Relaxed structures from a DFT study of S on N's site at the threading edge (a-type) dislocation in GaN (P63mc)

They can include metastable forms and reference structures, such as a clean host or a free molecule. Learned potentials proposed many of the starting structures, and made any amorphous part.

The defect in the perfect supercell (Ga336N335S), relaxed in r2SCAN:
672
Lattice="17.5099 -19.2996 0 20.6935 19.2996 0 0 0 10.3674" pbc="T T T"
Ga 17.51 -11.929 0.002
Ga 3.198 1.83 0.002
Ga 35.004 1.829 0.002
Ga 17.509 -17.75 0.096
Ga 15.665 -14.559 0.098
Ga 19.354 -14.558 0.097
N 22.303 -14.7 1.95
N 14.314 -11.935 1.95
N 20.705 -11.934 1.95
N 23.886 -11.942 1.95
N 9.546 -9.188 1.948
N 12.727 -9.182 1.949
N 22.293 -9.182 1.949
N 25.474 -9.187 1.948
N 7.957 -6.433 1.948
N 11.139 -6.429 1.948
N 14.325 -6.429 1.948
N 17.51 -6.429 1.949
N 20.696 -6.429 1.948
N 23.881 -6.428 1.948
N 27.063 -6.432 1.948
N 30.245 -6.435 1.948
N 6.368 -3.679 1.948
N 9.55 -3.675 1.948
N 12.734 -3.674 1.948
N 15.918 -3.674 1.948
N 19.102 -3.674 1.948
N 22.286 -3.674 1.948
N 25.47 -3.674 1.948
N 28.652 -3.676 1.948
N 31.835 -3.68 1.948
N 1.596 -0.936 1.95
N 7.961 -0.92 1.949
N 11.144 -0.919 1.948
N 14.327 -0.918 1.947
N 17.51 -0.918 1.947
N 20.693 -0.918 1.947
N 23.877 -0.918 1.947
N 27.059 -0.919 1.948
N 30.242 -0.921 1.949
N 36.606 -0.936 1.949
N 9.555 1.838 1.948
N 12.737 1.838 1.948
N 15.919 1.838 1.947
N 19.102 1.838 1.947
N 22.284 1.838 1.947
N 25.466 1.838 1.947
N 28.648 1.838 1.948
N 7.97 4.598 1.949
N 11.149 4.596 1.948
N 14.329 4.595 1.947
N 17.511 4.594 1.947
N 20.692 4.594 1.947
N 23.874 4.594 1.947
N 27.054 4.595 1.948
N 30.233 4.597 1.949
N 33.411 4.599 1.95
N 19.101 7.35 1.947
N 22.283 7.35 1.947
N 9.557 7.354 1.948
N 12.738 7.352 1.947
N 15.919 7.35 1.947
N 25.465 7.351 1.948
N 28.646 7.353 1.948
N 11.146 10.11 1.948
N 14.327 10.106 1.947
N 17.51 10.105 1.947
N 20.692 10.105 1.947
N 23.875 10.105 1.948
N 27.058 10.108 1.948
N 15.917 12.86 1.948
N 19.101 12.859 1.948
N 22.285 12.86 1.948
N 25.469 12.861 1.948
N 17.506 15.612 1.949
N 20.693 15.613 1.95
N 23.879 15.613 1.949
N 17.509 -17.498 1.997
N 15.886 -14.686 1.998
N 19.133 -14.685 1.998
N 11.134 -11.943 1.95
N 17.51 -11.941 1.951
N 15.916 -9.185 1.951
N 19.104 -9.185 1.951
N 4.778 -0.923 1.951
N 33.425 -0.924 1.951
N 3.188 1.835 1.951
N 6.373 1.838 1.951
N 31.831 1.838 1.951
N 35.015 1.835 1.951
Ga 14.286 -15.636 2.607
Ga 17.51 -15.624 2.571
Ga 20.733 -15.636 2.607
Ga 12.721 -12.859 2.591
Ga 22.299 -12.858 2.591
Ga 15.909 -12.825 2.607
Ga 19.111 -12.825 2.607
Ga 11.135 -10.103 2.588
Ga 14.317 -10.091 2.592
Ga 17.51 -10.092 2.591
Ga 20.703 -10.091 2.592
Ga 23.885 -10.102 2.588
Ga 27.066 -10.107 2.587
Ga 28.653 -7.352 2.587
Ga 9.548 -7.35 2.587
Ga 12.731 -7.343 2.588
Ga 15.917 -7.342 2.588
Ga 19.104 -7.342 2.588
Ga 22.29 -7.342 2.588
Ga 25.472 -7.348 2.587
Ga 4.78 -4.604 2.588
Ga 7.961 -4.597 2.587
Ga 11.143 -4.591 2.587
Ga 14.326 -4.59 2.587
Ga 17.51 -4.589 2.587
Ga 20.694 -4.589 2.587
Ga 23.878 -4.59 2.587
Ga 27.06 -4.594 2.587
Ga 30.241 -4.598 2.587
Ga 3.194 -1.855 2.592
Ga 35.009 -1.855 2.592
Ga 6.374 -1.843 2.588
Ga 9.555 -1.838 2.587
Ga 12.737 -1.836 2.587
Ga 15.919 -1.835 2.587
Ga 19.102 -1.835 2.586
Ga 22.285 -1.836 2.586
Ga 25.467 -1.837 2.587
Ga 28.648 -1.84 2.587
Ga 31.829 -1.844 2.588
Ga 1.621 0.891 2.607
Ga 4.789 0.911 2.59
Ga 7.968 0.917 2.588
Ga 11.148 0.919 2.587
Ga 14.329 0.919 2.586
Ga 17.511 0.92 2.586
Ga 20.693 0.919 2.586
Ga 23.874 0.919 2.586
Ga 27.055 0.918 2.587
Ga 30.235 0.916 2.588
Ga 33.414 0.91 2.59
Ga 36.581 0.891 2.607
Ga 6.387 3.675 2.592
Ga 9.562 3.676 2.588
Ga 12.741 3.676 2.587
Ga 15.92 3.675 2.586
Ga 19.102 3.675 2.586
Ga 22.282 3.675 2.586
Ga 25.463 3.675 2.587
Ga 28.641 3.675 2.588
Ga 31.816 3.675 2.592
Ga 7.969 6.436 2.588
Ga 11.149 6.433 2.587
Ga 14.329 6.432 2.586
Ga 17.51 6.431 2.586
Ga 20.692 6.431 2.586
Ga 23.874 6.431 2.586
Ga 27.054 6.433 2.587
Ga 30.234 6.435 2.588
Ga 12.736 9.189 2.587
Ga 15.918 9.187 2.586
Ga 19.101 9.186 2.586
Ga 22.284 9.186 2.586
Ga 25.466 9.188 2.587
Ga 28.648 9.191 2.587
Ga 14.324 11.943 2.587
Ga 17.508 11.941 2.587
Ga 20.692 11.94 2.587
Ga 23.877 11.941 2.587
Ga 27.061 11.944 2.587
Ga 15.912 14.695 2.588
Ga 19.099 14.693 2.588
Ga 22.286 14.694 2.588
Ga 20.693 17.446 2.59
N 14.302 -15.632 4.545
N 17.51 -15.623 4.537
N 20.717 -15.631 4.545
N 12.729 -12.864 4.543
N 22.291 -12.863 4.543
N 15.913 -12.842 4.545
N 19.106 -12.841 4.546
N 11.139 -10.106 4.541
N 14.322 -10.1 4.544
N 17.51 -10.102 4.544
N 20.698 -10.099 4.544
N 23.881 -10.105 4.541
N 27.063 -10.108 4.54
N 9.55 -7.351 4.54
N 28.653 -7.352 4.539
N 12.732 -7.346 4.54
N 15.918 -7.347 4.541
N 19.103 -7.347 4.541
N 22.288 -7.345 4.54
N 25.47 -7.35 4.54
N 4.779 -4.601 4.54
N 7.96 -4.596 4.54
N 11.143 -4.592 4.54
N 14.327 -4.592 4.54
N 17.51 -4.592 4.54
N 20.694 -4.592 4.54
N 23.878 -4.592 4.539
N 27.06 -4.594 4.539
N 30.242 -4.597 4.54
N 3.189 -1.847 4.544
N 6.371 -1.841 4.541
N 9.553 -1.838 4.54
N 12.736 -1.837 4.54
N 15.919 -1.836 4.539
N 19.102 -1.836 4.539
N 22.285 -1.836 4.539
N 25.468 -1.837 4.539
N 28.65 -1.839 4.54
N 31.832 -1.841 4.541
N 35.013 -1.848 4.543
N 1.61 0.903 4.545
N 4.781 0.916 4.544
N 7.964 0.918 4.541
N 11.146 0.919 4.54
N 14.328 0.919 4.539
N 17.511 0.919 4.539
N 20.693 0.919 4.539
N 23.875 0.919 4.539
N 27.057 0.918 4.54
N 30.239 0.917 4.541
N 33.422 0.915 4.544
N 36.592 0.902 4.545
N 6.378 3.676 4.544
N 9.558 3.675 4.54
N 12.738 3.675 4.539
N 15.92 3.675 4.539
N 19.102 3.675 4.539
N 22.283 3.675 4.539
N 25.465 3.675 4.539
N 28.645 3.675 4.54
N 31.825 3.675 4.544
N 7.964 6.435 4.541
N 11.146 6.433 4.54
N 14.328 6.432 4.539
N 17.51 6.431 4.539
N 20.692 6.431 4.539
N 23.875 6.432 4.539
N 27.057 6.432 4.54
N 30.239 6.434 4.541
N 12.735 9.189 4.539
N 15.918 9.188 4.539
N 19.101 9.187 4.539
N 22.284 9.187 4.539
N 25.467 9.188 4.539
N 28.65 9.19 4.54
N 14.325 11.944 4.539
N 17.509 11.943 4.54
N 20.693 11.943 4.54
N 23.877 11.944 4.54
N 27.061 11.945 4.54
N 15.914 14.698 4.54
N 19.1 14.698 4.541
N 22.286 14.699 4.541
N 20.693 17.455 4.543
Ga 17.509 -17.5 5.125
Ga 15.885 -14.685 5.125
Ga 19.135 -14.685 5.126
Ga 22.307 -14.699 5.185
Ga 11.132 -11.942 5.18
Ga 14.31 -11.931 5.185
Ga 17.51 -11.932 5.19
Ga 20.709 -11.931 5.185
Ga 23.888 -11.941 5.18
Ga 9.545 -9.187 5.179
Ga 12.726 -9.18 5.18
Ga 15.916 -9.18 5.181
Ga 19.104 -9.18 5.181
Ga 22.294 -9.179 5.18
Ga 25.475 -9.186 5.179
Ga 7.957 -6.434 5.179
Ga 11.139 -6.428 5.179
Ga 14.325 -6.427 5.179
Ga 17.51 -6.426 5.179
Ga 20.696 -6.427 5.179
Ga 23.881 -6.427 5.179
Ga 27.063 -6.432 5.178
Ga 30.244 -6.435 5.178
Ga 6.369 -3.68 5.179
Ga 9.552 -3.675 5.179
Ga 12.735 -3.673 5.179
Ga 15.918 -3.672 5.178
Ga 19.102 -3.672 5.178
Ga 22.286 -3.673 5.178
Ga 25.469 -3.674 5.178
Ga 28.651 -3.677 5.178
Ga 31.833 -3.681 5.179
Ga 1.597 -0.941 5.185
Ga 4.782 -0.926 5.181
Ga 7.964 -0.921 5.179
Ga 11.146 -0.919 5.179
Ga 14.328 -0.918 5.178
Ga 17.511 -0.917 5.178
Ga 20.693 -0.917 5.178
Ga 23.876 -0.918 5.178
Ga 27.058 -0.919 5.178
Ga 30.239 -0.922 5.179
Ga 33.421 -0.927 5.181
Ga 36.605 -0.941 5.185
Ga 3.197 1.831 5.19
Ga 6.377 1.836 5.181
Ga 9.557 1.838 5.179
Ga 12.738 1.838 5.178
Ga 15.92 1.838 5.178
Ga 19.102 1.838 5.178
Ga 22.284 1.838 5.178
Ga 25.465 1.838 5.178
Ga 28.646 1.837 5.179
Ga 31.826 1.835 5.181
Ga 35.006 1.83 5.19
Ga 7.973 4.598 5.18
Ga 11.15 4.596 5.179
Ga 14.33 4.595 5.178
Ga 17.511 4.594 5.178
Ga 20.692 4.594 5.178
Ga 23.873 4.594 5.178
Ga 27.053 4.595 5.179
Ga 30.231 4.597 5.18
Ga 33.406 4.6 5.185
Ga 19.101 7.349 5.178
Ga 22.283 7.349 5.178
Ga 9.558 7.355 5.179
Ga 12.738 7.352 5.178
Ga 15.919 7.35 5.178
Ga 25.464 7.351 5.178
Ga 28.645 7.353 5.179
Ga 11.146 10.11 5.178
Ga 14.327 10.106 5.178
Ga 17.509 10.104 5.178
Ga 20.692 10.104 5.178
Ga 23.875 10.105 5.178
Ga 27.058 10.108 5.179
Ga 15.916 12.859 5.179
Ga 19.1 12.858 5.179
Ga 22.285 12.858 5.179
Ga 25.469 12.86 5.179
Ga 17.505 15.61 5.18
Ga 20.693 15.611 5.18
Ga 23.88 15.611 5.18
N 17.509 -17.5 7.081
N 15.885 -14.685 7.081
N 19.134 -14.685 7.081
N 22.298 -14.7 7.137
N 11.134 -11.943 7.133
N 14.316 -11.939 7.137
N 17.51 -11.947 7.146
N 20.704 -11.938 7.137
N 23.886 -11.942 7.133
N 9.546 -9.188 7.132
N 12.728 -9.183 7.132
N 15.917 -9.187 7.134
N 19.102 -9.186 7.134
N 22.292 -9.183 7.132
N 25.474 -9.187 7.132
N 7.957 -6.433 7.132
N 11.139 -6.43 7.131
N 14.325 -6.43 7.132
N 17.51 -6.43 7.132
N 20.695 -6.43 7.132
N 23.881 -6.429 7.131
N 27.063 -6.432 7.131
N 30.245 -6.434 7.131
N 6.367 -3.678 7.132
N 9.55 -3.675 7.132
N 12.734 -3.674 7.131
N 15.918 -3.674 7.131
N 19.102 -3.674 7.131
N 22.286 -3.674 7.131
N 25.47 -3.674 7.131
N 28.652 -3.676 7.131
N 31.835 -3.679 7.132
N 1.594 -0.932 7.137
N 4.777 -0.921 7.134
N 7.961 -0.919 7.132
N 11.144 -0.919 7.131
N 14.327 -0.918 7.131
N 17.51 -0.918 7.131
N 20.693 -0.918 7.131
N 23.877 -0.918 7.131
N 27.06 -0.919 7.131
N 30.242 -0.92 7.132
N 33.425 -0.922 7.134
N 36.609 -0.932 7.137
N 3.183 1.838 7.145
N 6.37 1.837 7.134
N 9.554 1.838 7.132
N 12.737 1.838 7.131
N 15.919 1.838 7.131
N 19.102 1.838 7.131
N 22.284 1.838 7.131
N 25.467 1.838 7.131
N 28.649 1.838 7.132
N 31.833 1.837 7.134
N 35.019 1.838 7.146
N 7.969 4.598 7.132
N 11.149 4.596 7.131
N 14.329 4.595 7.131
N 17.511 4.594 7.13
N 20.692 4.594 7.13
N 23.874 4.594 7.131
N 27.055 4.595 7.131
N 30.235 4.597 7.132
N 33.415 4.599 7.137
N 19.101 7.35 7.131
N 22.283 7.35 7.131
N 9.557 7.354 7.132
N 12.738 7.352 7.131
N 15.919 7.35 7.131
N 25.465 7.351 7.131
N 28.647 7.353 7.132
N 11.146 10.11 7.131
N 14.327 10.107 7.131
N 17.51 10.105 7.131
N 20.692 10.105 7.131
N 23.875 10.106 7.131
N 27.058 10.108 7.131
N 15.917 12.86 7.131
N 19.101 12.86 7.132
N 22.285 12.86 7.132
N 25.468 12.861 7.131
N 17.507 15.613 7.132
N 20.693 15.614 7.133
N 23.879 15.614 7.132
Ga 17.51 -15.624 7.443
Ga 14.309 -15.62 7.763
Ga 20.711 -15.62 7.763
Ga 12.721 -12.859 7.773
Ga 15.906 -12.853 7.764
Ga 19.113 -12.853 7.763
Ga 22.299 -12.858 7.772
Ga 11.136 -10.103 7.771
Ga 14.319 -10.093 7.769
Ga 17.51 -10.097 7.775
Ga 20.701 -10.093 7.769
Ga 23.885 -10.102 7.771
Ga 27.066 -10.107 7.77
Ga 28.654 -7.352 7.77
Ga 9.548 -7.35 7.771
Ga 12.731 -7.343 7.77
Ga 15.918 -7.344 7.771
Ga 19.103 -7.343 7.771
Ga 22.29 -7.343 7.77
Ga 25.472 -7.348 7.77
Ga 4.779 -4.603 7.77
Ga 7.961 -4.596 7.771
Ga 11.143 -4.592 7.77
Ga 14.327 -4.59 7.771
Ga 17.51 -4.59 7.77
Ga 20.694 -4.59 7.77
Ga 23.878 -4.59 7.77
Ga 27.06 -4.594 7.77
Ga 30.242 -4.598 7.77
Ga 3.193 -1.853 7.769
Ga 35.009 -1.853 7.769
Ga 6.373 -1.842 7.771
Ga 9.555 -1.838 7.771
Ga 12.737 -1.836 7.77
Ga 15.919 -1.835 7.77
Ga 19.102 -1.835 7.77
Ga 22.285 -1.836 7.77
Ga 25.467 -1.837 7.77
Ga 28.648 -1.84 7.77
Ga 31.829 -1.843 7.771
Ga 1.598 0.902 7.763
Ga 4.785 0.914 7.775
Ga 7.967 0.917 7.771
Ga 11.148 0.919 7.77
Ga 14.329 0.919 7.77
Ga 17.511 0.92 7.77
Ga 20.693 0.919 7.77
Ga 23.874 0.919 7.77
Ga 27.056 0.918 7.77
Ga 30.236 0.916 7.771
Ga 33.417 0.913 7.775
Ga 36.605 0.902 7.763
Ga 6.385 3.675 7.769
Ga 9.562 3.676 7.77
Ga 12.74 3.676 7.77
Ga 15.92 3.675 7.77
Ga 19.102 3.675 7.77
Ga 22.282 3.675 7.77
Ga 25.463 3.675 7.77
Ga 28.642 3.675 7.77
Ga 31.818 3.674 7.769
Ga 7.969 6.436 7.771
Ga 11.149 6.433 7.77
Ga 14.329 6.432 7.77
Ga 17.51 6.431 7.77
Ga 20.692 6.431 7.77
Ga 23.874 6.431 7.77
Ga 27.054 6.432 7.77
Ga 30.234 6.435 7.771
Ga 12.736 9.189 7.77
Ga 15.918 9.187 7.77
Ga 19.101 9.186 7.77
Ga 22.284 9.186 7.77
Ga 25.466 9.188 7.77
Ga 28.648 9.191 7.77
Ga 14.325 11.943 7.77
Ga 17.508 11.941 7.77
Ga 20.692 11.94 7.77
Ga 23.877 11.941 7.77
Ga 27.06 11.944 7.77
Ga 15.913 14.695 7.77
Ga 19.099 14.694 7.771
Ga 22.287 14.694 7.771
Ga 20.693 17.445 7.772
N 14.263 -15.621 9.726
S 17.51 -15.622 9.711
N 20.757 -15.62 9.726
N 12.72 -12.858 9.728
N 22.3 -12.857 9.728
N 15.885 -12.814 9.726
N 19.135 -12.813 9.726
N 11.137 -10.103 9.724
N 14.315 -10.077 9.722
N 17.51 -10.1 9.728
N 20.706 -10.076 9.722
N 23.883 -10.101 9.724
N 27.065 -10.107 9.723
N 28.653 -7.352 9.723
N 9.549 -7.349 9.723
N 12.73 -7.339 9.723
N 15.918 -7.343 9.724
N 19.102 -7.343 9.724
N 22.291 -7.338 9.723
N 25.471 -7.348 9.723
N 4.783 -4.606 9.723
N 7.961 -4.596 9.723
N 11.142 -4.59 9.723
N 14.327 -4.59 9.723
N 17.51 -4.59 9.723
N 20.694 -4.59 9.723
N 23.878 -4.589 9.723
N 27.06 -4.594 9.723
N 30.241 -4.598 9.723
N 3.205 -1.865 9.722
N 34.998 -1.865 9.722
N 6.374 -1.841 9.724
N 9.554 -1.838 9.723
N 12.737 -1.836 9.723
N 15.919 -1.836 9.723
N 19.102 -1.836 9.723
N 22.285 -1.836 9.723
N 25.467 -1.837 9.723
N 28.648 -1.84 9.723
N 31.829 -1.843 9.724
N 1.621 0.864 9.726
N 4.783 0.915 9.728
N 7.966 0.916 9.724
N 11.147 0.918 9.723
N 14.329 0.919 9.723
N 17.511 0.92 9.723
N 20.693 0.919 9.722
N 23.875 0.919 9.723
N 27.056 0.918 9.723
N 30.237 0.915 9.724
N 33.42 0.914 9.728
N 36.582 0.864 9.726
N 6.402 3.671 9.722
N 9.566 3.674 9.723
N 12.741 3.675 9.723
N 15.921 3.675 9.722
N 19.102 3.675 9.722
N 22.282 3.675 9.722
N 25.462 3.675 9.723
N 28.638 3.674 9.723
N 31.802 3.67 9.722
N 7.969 6.435 9.724
N 11.148 6.433 9.723
N 14.328 6.432 9.723
N 17.51 6.431 9.722
N 20.692 6.431 9.723
N 23.874 6.431 9.723
N 27.055 6.432 9.723
N 30.235 6.434 9.724
N 12.735 9.188 9.723
N 15.918 9.187 9.723
N 19.101 9.187 9.723
N 22.284 9.187 9.723
N 25.467 9.188 9.723
N 28.649 9.19 9.723
N 14.323 11.942 9.723
N 17.507 11.941 9.723
N 20.693 11.941 9.723
N 23.878 11.942 9.723
N 27.062 11.943 9.723
N 15.909 14.692 9.723
N 19.098 14.694 9.724
N 22.288 14.694 9.724
N 20.693 17.444 9.728
Ga 22.355 -14.696 10.365
Ga 11.123 -11.937 10.365
Ga 14.285 -11.891 10.365
Ga 20.736 -11.89 10.365
Ga 23.897 -11.936 10.365
Ga 9.542 -9.185 10.363
Ga 12.719 -9.169 10.364
Ga 15.916 -9.175 10.365
Ga 19.104 -9.175 10.365
Ga 22.301 -9.168 10.364
Ga 25.478 -9.184 10.363
Ga 7.957 -6.433 10.362
Ga 11.137 -6.425 10.363
Ga 14.324 -6.425 10.363
Ga 17.51 -6.423 10.363
Ga 20.696 -6.424 10.363
Ga 23.883 -6.424 10.363
Ga 27.063 -6.431 10.362
Ga 30.244 -6.436 10.362
Ga 6.371 -3.681 10.363
Ga 9.552 -3.675 10.363
Ga 12.735 -3.673 10.362
Ga 15.919 -3.671 10.362
Ga 19.102 -3.671 10.362
Ga 22.286 -3.672 10.362
Ga 25.47 -3.673 10.362
Ga 28.65 -3.677 10.362
Ga 31.831 -3.683 10.363
Ga 1.619 -0.983 10.365
Ga 36.583 -0.983 10.365
Ga 4.786 -0.928 10.365
Ga 7.966 -0.922 10.363
Ga 11.147 -0.919 10.362
Ga 14.328 -0.917 10.362
Ga 17.511 -0.917 10.362
Ga 20.693 -0.917 10.362
Ga 23.876 -0.918 10.362
Ga 27.057 -0.919 10.362
Ga 30.237 -0.923 10.363
Ga 33.416 -0.929 10.365
Ga 6.381 1.833 10.365
Ga 9.56 1.837 10.363
Ga 12.739 1.838 10.362
Ga 15.92 1.838 10.362
Ga 19.102 1.838 10.361
Ga 22.283 1.838 10.362
Ga 25.464 1.837 10.362
Ga 28.644 1.836 10.363
Ga 31.821 1.832 10.365
Ga 7.987 4.598 10.364
Ga 11.155 4.596 10.362
Ga 14.332 4.595 10.362
Ga 17.511 4.594 10.362
Ga 20.692 4.594 10.362
Ga 23.871 4.594 10.362
Ga 27.048 4.595 10.362
Ga 30.217 4.597 10.364
Ga 33.358 4.603 10.365
Ga 15.92 7.35 10.362
Ga 19.101 7.349 10.362
Ga 22.283 7.349 10.362
Ga 9.562 7.356 10.363
Ga 12.739 7.352 10.362
Ga 25.463 7.351 10.362
Ga 28.642 7.354 10.363
Ga 11.147 10.11 10.362
Ga 14.327 10.105 10.362
Ga 17.509 10.103 10.362
Ga 20.692 10.103 10.362
Ga 23.875 10.104 10.362
Ga 27.057 10.107 10.362
Ga 15.914 12.855 10.362
Ga 19.1 12.854 10.363
Ga 22.285 12.855 10.363
Ga 25.471 12.856 10.363
Ga 17.499 15.598 10.364
Ga 20.693 15.6 10.365
Ga 23.887 15.599 10.364
